Relaxed structures: Fm-3m Ag(110) on F-43m BeTe(110)

2 cells of Ag(110) on 1 of BeTe(110), with [001] along [1-10]; the film is strained by −2.2% and −2.2% in the plane and +2.6% along its normal. The learned potential PET-MAD placed the film on the substrate, for up to three pairs of terminations. DFT then relaxed up to 6 Å on each side of the interface, with the rest of the substrate held and the rest of the film rigid, and the same atoms of each slab alone.

The strained slab of Fm-3m Ag(110) alone (Ag16), relaxed in r2SCAN+rVV10:
16
Lattice="3.9915 0 0 0 5.6448 0 0 0 24" pbc="T T F"
Ag 3.979 1.682 6.884
Ag 3.979 4.504 6.884
Ag 1.985 0.271 8.272
Ag 1.985 3.093 8.272
Ag 3.982 1.682 9.79
Ag 3.982 4.505 9.79
Ag 1.987 0.27 11.258
Ag 1.987 3.093 11.258
Ag 3.983 1.681 12.742
Ag 3.983 4.503 12.742
Ag 1.985 0.271 14.21
Ag 1.985 3.094 14.21
Ag 3.979 1.679 15.728
Ag 3.979 4.501 15.728
Ag 1.981 0.267 17.116
Ag 1.981 3.09 17.116
